Relaxed surfaces of La9B3C6I5 (Pmmn)

Miller indices refer to the conventional cell with roughly a = 4.0 Å, b = 33.9 Å, c = 8.3 Å. A slab's termination, or an adsorbate's site, needn't be the most stable one. Unless it was free, the lattice is the bulk crystal's, which may come from another functional.

A (001) slab (6 B, 12 C, 10 I and 18 La atoms), relaxed in RPBE with the first 24 atoms held:
46
Lattice="4.0295 0 0 0 34.277 0 0 0 22.8603" pbc="T T F"
La 3.022 17.443 9.909
La 3.022 33.973 9.909
C 1.007 21.386 10.334
C 1.007 30.03 10.334
B 1.007 19.896 10.378
B 1.007 31.52 10.378
La 1.007 3.241 10.785
La 1.007 13.897 10.785
La 1.007 23.778 11.031
La 1.007 27.638 11.031
C 1.007 18.634 11.177
C 1.007 32.782 11.177
C 3.022 1.495 11.684
C 3.022 15.643 11.684
La 3.022 6.639 11.829
La 3.022 10.499 11.829
La 3.022 20.38 12.075
La 3.022 31.036 12.075
B 3.022 2.757 12.482
C 3.022 4.247 12.526
C 3.022 12.891 12.526
B 3.022 14.381 12.482
La 1.007 0.304 12.951
La 1.007 16.834 12.951
I 1.007 1.216 7.799
I 1.007 15.923 7.799
La 1.007 25.708 7.94
La 3.022 21.847 8.702
La 3.022 29.569 8.702
I 3.022 5.028 8.853
I 3.022 12.111 8.853
C 3.022 24.258 9.236
C 3.022 27.158 9.236
B 3.022 25.708 9.607
I 1.007 8.569 9.848
I 3.022 25.708 13.012
B 1.007 8.569 13.253
C 1.007 7.119 13.624
C 1.007 10.019 13.624
I 1.007 22.166 14.007
I 1.007 29.249 14.007
La 1.007 4.708 14.158
La 1.007 12.43 14.158
La 3.022 8.569 14.92
I 3.022 18.355 15.061
I 3.022 33.061 15.061

A (001) slab (6 B, 12 C, 10 I and 18 La atoms), relaxed in RPBE with the first 23 atoms held:
46
Lattice="4.0295 0 0 0 34.277 0 0 0 22.8603" pbc="T T F"
I 1.007 1.216 6.549
I 1.007 15.923 6.549
La 1.007 25.708 6.69
La 3.022 21.847 7.452
La 3.022 29.569 7.452
I 3.022 5.028 7.603
I 3.022 12.111 7.603
C 3.022 24.258 7.986
C 3.022 27.158 7.986
B 3.022 25.708 8.357
I 1.007 8.569 8.598
La 3.022 17.443 8.659
La 3.022 33.973 8.659
B 1.007 19.896 9.128
C 1.007 21.386 9.084
C 1.007 30.03 9.084
B 1.007 31.52 9.128
La 1.007 3.241 9.535
La 1.007 13.897 9.535
La 1.007 23.778 9.781
La 1.007 27.638 9.781
C 1.007 18.634 9.927
C 1.007 32.782 9.927
C 3.022 1.481 10.464
La 3.022 6.627 10.505
La 3.022 10.511 10.505
C 3.022 15.658 10.464
La 3.022 20.381 10.921
La 3.022 31.035 10.921
B 3.022 2.723 11.288
B 3.022 14.415 11.288
C 3.022 4.213 11.387
C 3.022 12.925 11.387
La 1.007 0.255 11.729
La 1.007 16.883 11.729
I 3.022 25.708 11.762
B 1.007 8.569 11.922
C 1.007 7.122 12.301
C 1.007 10.017 12.301
I 1.007 22.193 12.796
I 1.007 29.222 12.796
La 1.007 4.739 12.931
La 1.007 12.4 12.931
La 3.022 8.569 13.592
I 3.022 18.401 13.851
I 3.022 33.015 13.851

A (001) slab with H added as an adsorbate (12 B, 24 C, 1 H, 20 I and 36 La atoms), relaxed in RPBE with the first 46 atoms held:
93
Lattice="8.059 0 0 0 34.277 0 0 0 22.8603" pbc="T T F"
I 1.007 1.216 6.549
I 5.037 1.216 6.549
I 1.007 15.923 6.549
I 5.037 15.923 6.549
La 1.007 25.708 6.69
La 5.037 25.708 6.69
La 3.022 21.847 7.452
La 7.052 21.847 7.452
La 3.022 29.569 7.452
La 7.052 29.569 7.452
I 3.022 5.028 7.603
I 7.052 5.028 7.603
I 3.022 12.111 7.603
I 7.052 12.111 7.603
C 3.022 24.258 7.986
C 7.052 24.258 7.986
C 3.022 27.158 7.986
C 7.052 27.158 7.986
B 3.022 25.708 8.357
B 7.052 25.708 8.357
I 1.007 8.569 8.598
I 5.037 8.569 8.598
La 3.022 17.443 8.659
La 7.052 17.443 8.659
La 3.022 33.973 8.659
La 7.052 33.973 8.659
B 1.007 19.896 9.128
B 5.037 19.896 9.128
C 1.007 21.386 9.084
C 5.037 21.386 9.084
C 1.007 30.03 9.084
C 5.037 30.03 9.084
B 1.007 31.52 9.128
B 5.037 31.52 9.128
La 1.007 3.241 9.535
La 5.037 3.241 9.535
La 1.007 13.897 9.535
La 5.037 13.897 9.535
La 1.007 23.778 9.781
La 5.037 23.778 9.781
La 1.007 27.638 9.781
La 5.037 27.638 9.781
C 1.007 18.634 9.927
C 5.037 18.634 9.927
C 1.007 32.782 9.927
C 5.037 32.782 9.927
La 7.052 6.627 10.448
C 3.022 1.474 10.475
C 7.052 1.472 10.468
La 3.022 6.607 10.536
La 3.022 10.517 10.483
La 7.052 10.496 10.546
C 3.022 15.66 10.462
C 7.052 15.656 10.467
La 3.022 20.379 10.92
La 7.052 20.379 10.92
La 3.022 31.033 10.919
La 7.052 31.033 10.918
B 3.022 2.723 11.291
B 7.052 2.724 11.274
C 7.052 4.215 11.339
B 3.022 14.416 11.282
B 7.052 14.415 11.292
C 3.022 4.202 11.397
C 3.022 12.925 11.374
C 7.052 12.927 11.413
La 1.008 0.256 11.73
La 5.037 0.256 11.73
La 1.008 16.883 11.729
La 5.037 16.883 11.729
I 3.022 25.708 11.762
I 7.052 25.708 11.762
B 0.975 8.585 11.918
B 5.07 8.585 11.918
C 0.999 7.132 12.277
C 5.045 7.132 12.277
C 1.012 10.026 12.301
C 5.032 10.026 12.301
I 1.008 22.192 12.796
I 5.037 22.192 12.796
I 1.008 29.223 12.797
I 5.037 29.223 12.797
La 1.031 12.407 12.933
La 5.013 12.407 12.933
La 0.919 4.775 12.967
La 5.126 4.775 12.967
La 7.052 8.252 13.627
La 3.022 8.658 13.555
I 3.022 18.39 13.857
I 7.052 18.389 13.856
I 3.022 33.028 13.858
I 7.052 33.029 13.86
H 7.052 5.788 14.311

A (001) slab with H added as an adsorbate (12 B, 24 C, 1 H, 20 I and 36 La atoms), relaxed in RPBE with the first 46 atoms held:
93
Lattice="8.059 0 0 0 34.277 0 0 0 22.8603" pbc="T T F"
I 1.007 1.216 6.549
I 5.037 1.216 6.549
I 1.007 15.923 6.549
I 5.037 15.923 6.549
La 1.007 25.708 6.69
La 5.037 25.708 6.69
La 3.022 21.847 7.452
La 7.052 21.847 7.452
La 3.022 29.569 7.452
La 7.052 29.569 7.452
I 3.022 5.028 7.603
I 7.052 5.028 7.603
I 3.022 12.111 7.603
I 7.052 12.111 7.603
C 3.022 24.258 7.986
C 7.052 24.258 7.986
C 3.022 27.158 7.986
C 7.052 27.158 7.986
B 3.022 25.708 8.357
B 7.052 25.708 8.357
I 1.007 8.569 8.598
I 5.037 8.569 8.598
La 3.022 17.443 8.659
La 7.052 17.443 8.659
La 3.022 33.973 8.659
La 7.052 33.973 8.659
B 1.007 19.896 9.128
B 5.037 19.896 9.128
C 1.007 21.386 9.084
C 5.037 21.386 9.084
C 1.007 30.03 9.084
C 5.037 30.03 9.084
B 1.007 31.52 9.128
B 5.037 31.52 9.128
La 1.007 3.241 9.535
La 5.037 3.241 9.535
La 1.007 13.897 9.535
La 5.037 13.897 9.535
La 1.007 23.778 9.781
La 5.037 23.778 9.781
La 1.007 27.638 9.781
La 5.037 27.638 9.781
C 1.007 18.634 9.927
C 5.037 18.634 9.927
C 1.007 32.782 9.927
C 5.037 32.782 9.927
C 3.022 1.482 10.463
C 7.052 1.482 10.463
La 3.026 6.636 10.522
La 7.047 6.636 10.522
La 3.026 10.502 10.522
La 7.047 10.502 10.522
C 3.022 15.657 10.463
C 7.052 15.657 10.463
La 3.022 20.38 10.919
La 7.052 20.38 10.919
La 3.022 31.036 10.919
La 7.052 31.036 10.919
B 3.021 2.723 11.289
B 7.053 2.723 11.289
B 3.021 14.416 11.289
B 7.053 14.416 11.289
C 3.019 4.215 11.386
C 7.055 4.215 11.386
C 3.019 12.923 11.386
C 7.055 12.923 11.386
La 1.007 0.258 11.731
La 5.037 0.259 11.73
La 1.007 16.881 11.731
La 5.037 16.88 11.73
I 3.021 25.708 11.762
I 7.052 25.708 11.762
B 1.007 8.569 11.897
B 5.037 8.569 12.014
C 1.007 7.121 12.266
C 5.037 7.114 12.323
C 1.007 10.017 12.266
C 5.037 10.024 12.323
I 1.007 22.192 12.797
I 5.037 22.192 12.797
I 1.007 29.224 12.797
I 5.037 29.224 12.797
La 1.007 4.731 12.917
La 5.037 4.713 12.924
La 1.007 12.408 12.917
La 5.037 12.425 12.924
La 2.919 8.569 13.7
La 7.155 8.569 13.7
I 3.023 18.394 13.855
I 7.051 18.394 13.855
I 3.023 33.021 13.855
I 7.051 33.021 13.855
H 1.007 8.569 15.112

A (001) slab with H added as an adsorbate (12 B, 24 C, 1 H, 20 I and 36 La atoms), relaxed in RPBE with the first 46 atoms held:
93
Lattice="8.059 0 0 0 34.277 0 0 0 22.8603" pbc="T T F"
I 1.007 1.216 6.549
I 5.037 1.216 6.549
I 1.007 15.923 6.549
I 5.037 15.923 6.549
La 1.007 25.708 6.69
La 5.037 25.708 6.69
La 3.022 21.847 7.452
La 7.052 21.847 7.452
La 3.022 29.569 7.452
La 7.052 29.569 7.452
I 3.022 5.028 7.603
I 7.052 5.028 7.603
I 3.022 12.111 7.603
I 7.052 12.111 7.603
C 3.022 24.258 7.986
C 7.052 24.258 7.986
C 3.022 27.158 7.986
C 7.052 27.158 7.986
B 3.022 25.708 8.357
B 7.052 25.708 8.357
I 1.007 8.569 8.598
I 5.037 8.569 8.598
La 3.022 17.443 8.659
La 7.052 17.443 8.659
La 3.022 33.973 8.659
La 7.052 33.973 8.659
B 1.007 19.896 9.128
B 5.037 19.896 9.128
C 1.007 21.386 9.084
C 5.037 21.386 9.084
C 1.007 30.03 9.084
C 5.037 30.03 9.084
B 1.007 31.52 9.128
B 5.037 31.52 9.128
La 1.007 3.241 9.535
La 5.037 3.241 9.535
La 1.007 13.897 9.535
La 5.037 13.897 9.535
La 1.007 23.778 9.781
La 5.037 23.778 9.781
La 1.007 27.638 9.781
La 5.037 27.638 9.781
C 1.007 18.634 9.927
C 5.037 18.634 9.927
C 1.007 32.782 9.927
C 5.037 32.782 9.927
C 7.053 1.528 10.374
C 3.023 1.469 10.486
La 3.021 6.602 10.531
La 7.052 6.58 10.467
La 3.022 10.495 10.5
La 7.051 10.496 10.505
C 3.022 15.654 10.468
C 7.052 15.653 10.469
La 3.022 20.38 10.92
La 7.052 20.38 10.92
La 3.022 31.036 10.924
La 7.052 31.015 10.921
B 3.022 2.709 11.299
C 7.052 4.215 11.274
B 3.022 14.408 11.285
B 7.051 14.407 11.286
C 3.024 4.19 11.44
C 3.022 12.919 11.389
C 7.052 12.918 11.386
B 7.059 2.643 11.501
La 0.956 0.294 11.735
La 5.086 0.289 11.734
La 1.007 16.884 11.729
La 5.037 16.884 11.729
I 3.022 25.703 11.762
I 7.052 25.704 11.764
B 1.009 8.538 11.919
B 5.025 8.538 11.918
C 1.005 7.091 12.298
C 5.037 7.092 12.297
C 1.003 9.987 12.295
C 5.039 9.987 12.295
H 7.085 2.237 12.751
I 1.007 22.19 12.798
I 5.037 22.19 12.798
I 1.013 29.211 12.796
I 5.032 29.211 12.796
La 0.931 4.667 12.903
La 5.109 4.673 12.904
La 1.009 12.374 12.929
La 5.035 12.374 12.928
La 7.046 8.531 13.575
La 3.017 8.567 13.59
I 7.051 32.914 13.82
I 3.021 33.063 13.835
I 3.022 18.394 13.855
I 7.052 18.394 13.855

A (001) slab with C added as an adsorbate (12 B, 25 C, 20 I and 36 La atoms), relaxed in RPBE with the first 46 atoms held:
93
Lattice="8.059 0 0 0 34.277 0 0 0 22.8603" pbc="T T F"
I 1.007 1.216 6.549
I 5.037 1.216 6.549
I 1.007 15.923 6.549
I 5.037 15.923 6.549
La 1.007 25.708 6.69
La 5.037 25.708 6.69
La 3.022 21.847 7.452
La 7.052 21.847 7.452
La 3.022 29.569 7.452
La 7.052 29.569 7.452
I 3.022 5.028 7.603
I 7.052 5.028 7.603
I 3.022 12.111 7.603
I 7.052 12.111 7.603
C 3.022 24.258 7.986
C 7.052 24.258 7.986
C 3.022 27.158 7.986
C 7.052 27.158 7.986
B 3.022 25.708 8.357
B 7.052 25.708 8.357
I 1.007 8.569 8.598
I 5.037 8.569 8.598
La 3.022 17.443 8.659
La 7.052 17.443 8.659
La 3.022 33.973 8.659
La 7.052 33.973 8.659
B 1.007 19.896 9.128
B 5.037 19.896 9.128
C 1.007 21.386 9.084
C 5.037 21.386 9.084
C 1.007 30.03 9.084
C 5.037 30.03 9.084
B 1.007 31.52 9.128
B 5.037 31.52 9.128
La 1.007 3.241 9.535
La 5.037 3.241 9.535
La 1.007 13.897 9.535
La 5.037 13.897 9.535
La 1.007 23.778 9.781
La 5.037 23.778 9.781
La 1.007 27.638 9.781
La 5.037 27.638 9.781
C 1.007 18.634 9.927
C 5.037 18.634 9.927
C 1.007 32.782 9.927
C 5.037 32.782 9.927
C 7.171 15.683 10.237
C 3.014 1.478 10.464
C 7.05 1.478 10.465
La 2.986 6.626 10.497
La 7.025 6.624 10.5
La 6.913 10.56 10.536
C 3.048 15.646 10.5
La 2.905 10.52 10.561
La 3.028 20.372 10.926
La 7.051 20.385 10.926
La 3.023 31.035 10.92
La 7.052 31.034 10.92
B 3.018 2.721 11.284
B 7.045 2.722 11.285
B 2.964 14.399 11.296
B 7.175 14.614 11.313
C 2.992 4.21 11.382
C 7.034 4.212 11.381
C 6.778 12.962 11.373
C 2.863 12.929 11.462
La 1.005 0.252 11.73
La 5.034 0.255 11.73
La 1.032 16.863 11.722
La 5.176 16.665 11.781
I 3.023 25.71 11.764
I 7.052 25.71 11.764
B 4.932 8.52 11.908
B 0.901 8.617 11.938
C 4.993 7.079 12.279
C 0.938 7.157 12.292
C 4.911 9.956 12.291
C 0.884 10.064 12.319
C 6.239 14.05 12.364
I 1.016 22.193 12.797
I 5.038 22.197 12.798
I 1.007 29.225 12.798
I 5.037 29.224 12.798
La 5.002 4.706 12.926
La 0.977 4.766 12.93
La 0.711 12.542 12.945
La 4.779 12.346 13.12
La 2.922 8.506 13.597
La 6.938 8.542 13.59
I 3.107 18.326 13.813
I 7.099 18.452 13.817
I 3.02 33.019 13.855
I 7.048 33.019 13.855

A (001) slab with C added as an adsorbate (12 B, 25 C, 20 I and 36 La atoms), relaxed in RPBE with the first 46 atoms held:
93
Lattice="8.059 0 0 0 34.277 0 0 0 22.8603" pbc="T T F"
I 1.007 1.216 6.549
I 5.037 1.216 6.549
I 1.007 15.923 6.549
I 5.037 15.923 6.549
La 1.007 25.708 6.69
La 5.037 25.708 6.69
La 3.022 21.847 7.452
La 7.052 21.847 7.452
La 3.022 29.569 7.452
La 7.052 29.569 7.452
I 3.022 5.028 7.603
I 7.052 5.028 7.603
I 3.022 12.111 7.603
I 7.052 12.111 7.603
C 3.022 24.258 7.986
C 7.052 24.258 7.986
C 3.022 27.158 7.986
C 7.052 27.158 7.986
B 3.022 25.708 8.357
B 7.052 25.708 8.357
I 1.007 8.569 8.598
I 5.037 8.569 8.598
La 3.022 17.443 8.659
La 7.052 17.443 8.659
La 3.022 33.973 8.659
La 7.052 33.973 8.659
B 1.007 19.896 9.128
B 5.037 19.896 9.128
C 1.007 21.386 9.084
C 5.037 21.386 9.084
C 1.007 30.03 9.084
C 5.037 30.03 9.084
B 1.007 31.52 9.128
B 5.037 31.52 9.128
La 1.007 3.241 9.535
La 5.037 3.241 9.535
La 1.007 13.897 9.535
La 5.037 13.897 9.535
La 1.007 23.778 9.781
La 5.037 23.778 9.781
La 1.007 27.638 9.781
La 5.037 27.638 9.781
C 1.007 18.634 9.927
C 5.037 18.634 9.927
C 1.007 32.782 9.927
C 5.037 32.782 9.927
C 3.025 1.474 10.464
C 7.049 1.474 10.464
La 3.028 6.61 10.511
La 7.045 6.61 10.511
La 3.032 10.512 10.525
La 7.041 10.512 10.525
C 3.022 15.657 10.463
C 7.051 15.657 10.463
La 3.022 20.38 10.919
La 7.052 20.38 10.919
La 3.023 31.034 10.919
La 7.051 31.034 10.919
B 3.02 2.715 11.287
B 7.054 2.715 11.287
B 3.04 14.418 11.289
B 7.034 14.418 11.289
C 3.029 4.205 11.386
C 7.045 4.205 11.386
C 3.037 12.925 11.376
C 7.037 12.925 11.376
La 5.037 0.247 11.73
La 1.007 0.254 11.732
La 1.007 16.888 11.728
La 5.037 16.878 11.731
I 3.022 25.707 11.764
I 7.052 25.707 11.764
B 1.007 8.477 11.868
B 5.037 8.549 11.985
C 1.007 7.054 12.297
C 5.037 7.087 12.274
C 1.007 9.934 12.32
C 5.037 10.005 12.345
I 1.007 22.19 12.799
I 5.037 22.19 12.798
I 1.007 29.222 12.797
I 5.037 29.222 12.798
La 1.007 4.671 12.937
La 5.037 4.712 12.944
La 5.037 12.43 12.917
La 1.007 12.458 12.963
La 2.939 8.554 13.684
La 7.134 8.554 13.684
C 1.007 10.218 13.777
I 3.021 18.394 13.856
I 7.053 18.394 13.856
I 3.021 33.013 13.855
I 7.053 33.013 13.855
